Relaxed structures: Pnma LaLuO3(100) on P213 ZrOS(110)

1 cell of LaLuO3(100) on 1 of ZrOS(110), with [001] along [001]; the film is strained by −1.2% and −2.7% in the plane and +1.6% along its normal. The learned potential PET-MAD placed the film on the substrate, for up to three pairs of terminations. DFT then relaxed up to 6 Å on each side of the interface, with the rest of the substrate held and the rest of the film rigid, and the same atoms of each slab alone.

The interface (14 La, 14 Lu, 62 O, 20 S and 20 Zr atoms), relaxed in r2SCAN+rVV10:
130
Lattice="5.708 0 0 0 8.0724 0 0 0 53.76" pbc="T T F"
S 5.125 6.307 6.538
S 0.274 2.587 7.031
O 2.346 5.165 7.309
Zr 4.727 0.52 7.557
O 3.213 1.991 7.849
Zr 3.85 4.045 7.869
Zr 1.07 5.971 8.581
O 0.639 8.054 8.579
O 5.167 4.804 9.246
Zr 1.822 1.511 9.284
S 3.314 7.425 9.335
S 2.386 4.021 9.978
S 5.21 2.026 10.585
O 2.308 1.268 11.3
Zr 4.704 4.633 11.293
S 0.479 6.715 11.295
Zr 3.876 0 11.868
O 3.394 6.054 12.06
O 0.54 4.036 12.55
Zr 1.022 2.018 12.742
O 5.168 0.764 13.314
S 3.327 3.367 13.314
Zr 1.832 5.482 13.314
S 2.381 0 13.983
S 5.235 6.054 14.663
Zr 4.686 0.572 15.332
S 0.473 2.687 15.332
O 2.314 5.291 15.332
Zr 3.876 4.036 15.905
O 3.394 2.018 16.096
O 0.54 0 16.587
Zr 1.022 6.054 16.778
Zr 1.832 1.446 17.35
O 5.168 4.8 17.35
S 3.327 7.404 17.35
S 2.381 4.036 18.019
S 5.235 2.018 18.7
O 2.314 1.254 19.369
Zr 4.686 4.609 19.369
S 0.473 6.723 19.369
Zr 3.876 0 19.941
O 3.394 6.054 20.132
O 0.54 4.036 20.623
Zr 1.022 2.023 20.787
O 5.155 0.776 21.366
S 3.332 3.374 21.387
Zr 1.84 5.476 21.435
S 2.36 0.005 22.072
S 5.239 6.096 22.728
S 0.511 2.671 23.327
Zr 4.64 0.576 23.368
O 2.308 5.281 23.47
Zr 3.965 4.097 23.961
O 3.483 2.065 24.19
O 0.414 0.046 24.702
Zr 1.006 6.125 24.947
Zr 1.748 1.489 25.243
O 5.375 4.652 25.299
S 3.275 7.502 25.522
S 2.659 4.001 26.189
O 0.841 1.758 27.018
O 0.68 6.45 27.021
La 5.421 4.238 27.691
Lu 2.44 6.277 28.264
La 5.289 0.127 28.447
O 3.042 0.233 28.425
Lu 2.458 2.242 28.454
O 1.721 4.269 28.853
O 4.401 2.638 29.201
O 4.339 5.828 29.188
O 1.383 6.707 30.078
O 1.455 1.876 30.228
O 4.686 0.212 30.891
La 2.413 4.275 31.07
Lu 5.285 2.229 31.202
Lu 5.288 6.268 31.183
La 2.393 0.197 31.566
O 0.176 4.257 31.599
O 3.556 2.694 32.439
O 3.541 5.853 32.418
O 0.68 1.725 33.06
O 0.68 6.771 33.061
La 5.194 4.248 33.933
O 3.111 0.212 33.96
Lu 2.424 2.231 34.26
Lu 2.423 6.265 34.26
La 5.359 0.212 34.587
O 1.733 4.248 34.562
O 4.164 2.736 35.46
O 4.167 5.761 35.46
O 1.311 1.726 36.087
O 1.313 6.769 36.088
O 4.588 0.212 36.986
La 2.504 4.248 36.96
Lu 5.276 2.23 37.287
Lu 5.277 6.266 37.286
La 2.34 0.212 37.614
O 0.257 4.248 37.589
O 3.535 2.735 38.487
O 3.533 5.762 38.486
O 0.68 1.725 39.113
O 0.68 6.771 39.114
O 3.111 0.212 40.013
La 5.194 4.248 39.986
Lu 2.424 2.231 40.313
Lu 2.423 6.265 40.313
La 5.359 0.212 40.64
O 1.733 4.248 40.615
O 4.164 2.736 41.513
O 4.167 5.761 41.513
O 1.311 1.726 42.139
O 1.313 6.769 42.141
La 2.498 4.248 42.972
O 4.591 0.212 43.082
Lu 5.293 2.235 43.367
Lu 5.293 6.261 43.366
La 2.299 0.211 43.72
O 0.264 4.249 43.684
O 3.469 2.685 44.482
O 3.469 5.811 44.481
O 0.744 1.717 45.16
O 0.745 6.779 45.16
O 2.935 0.212 46.195
La 5.294 4.249 46.173
Lu 2.554 2.331 46.324
Lu 2.557 6.166 46.325
La 5.215 0.214 46.636
O 1.77 4.248 46.764
O 4.474 2.366 47.249
O 4.475 6.131 47.248

The strained slab of Pnma LaLuO3(100) alone (14 La, 14 Lu and 42 O atoms), relaxed in r2SCAN+rVV10:
70
Lattice="5.708 0 0 0 8.0724 0 0 0 33.6" pbc="T T F"
O 0.38 2.098 6.87
O 0.38 6.399 6.871
O 3.048 0.213 7.333
La 5.337 4.249 7.489
Lu 2.288 2.131 7.784
Lu 2.289 6.367 7.784
La 5.248 0.213 7.929
O 1.964 4.249 7.85
O 4.088 2.719 8.945
O 4.088 5.779 8.946
O 1.36 1.784 9.602
O 1.36 6.713 9.602
O 4.591 0.213 10.418
La 2.55 4.249 10.386
Lu 5.265 2.22 10.728
Lu 5.265 6.277 10.728
O 0.243 4.249 10.963
La 2.355 0.213 11.109
O 3.549 2.718 11.962
O 3.549 5.779 11.962
O 0.677 1.726 12.569
O 0.677 6.771 12.57
La 5.192 4.249 13.442
O 3.109 0.212 13.469
Lu 2.421 2.232 13.769
Lu 2.42 6.266 13.769
La 5.357 0.213 14.096
O 1.731 4.249 14.071
O 4.162 2.737 14.969
O 4.165 5.762 14.969
O 1.308 1.727 15.596
O 1.31 6.77 15.597
O 4.585 0.213 16.495
La 2.502 4.249 16.469
Lu 5.274 2.231 16.796
Lu 5.274 6.267 16.795
La 2.337 0.212 17.123
O 0.255 4.249 17.098
O 3.532 2.736 17.997
O 3.53 5.763 17.995
O 0.677 1.726 18.622
O 0.677 6.771 18.623
O 3.109 0.212 19.522
La 5.192 4.249 19.495
Lu 2.421 2.232 19.822
Lu 2.42 6.266 19.822
La 5.357 0.213 20.149
O 1.731 4.249 20.124
O 4.162 2.737 21.022
O 4.165 5.762 21.022
O 1.308 1.727 21.649
O 1.31 6.77 21.65
La 2.495 4.249 22.481
O 4.588 0.213 22.591
Lu 5.29 2.236 22.876
Lu 5.29 6.262 22.875
La 2.296 0.212 23.229
O 0.262 4.249 23.193
O 3.466 2.685 23.991
O 3.466 5.812 23.99
O 0.741 1.718 24.669
O 0.743 6.78 24.669
O 2.933 0.213 25.704
La 5.292 4.25 25.682
Lu 2.552 2.332 25.833
Lu 2.554 6.167 25.834
La 5.213 0.215 26.145
O 1.768 4.249 26.273
O 4.471 2.367 26.758
O 4.473 6.131 26.757
